Relaxed crystal structures

BiNiIO6 (P-31c), relaxed in r2SCAN+U:
{"group": "P-31c", "cell": {"a": 5.208, "c": 9.894}, "sites": [["Bi", "2b", 0, 0, 0], ["Ni", "2c", "1/3", "2/3", 0.25], ["I", "2d", "2/3", "1/3", 0.25], ["O", "12i", 0.0239, 0.3791, 0.642]]}

BiNiIO6 (P312), relaxed in r2SCAN+U:
{"group": "P312", "cell": {"a": 5.201, "c": 4.961}, "sites": [["Bi", "1a", 0, 0, 0], ["I", "1d", "1/3", "2/3", 0.5], ["Ni", "1f", "2/3", "1/3", 0.5], ["O", "6l", 0.0231, 0.3782, 0.2847]]}
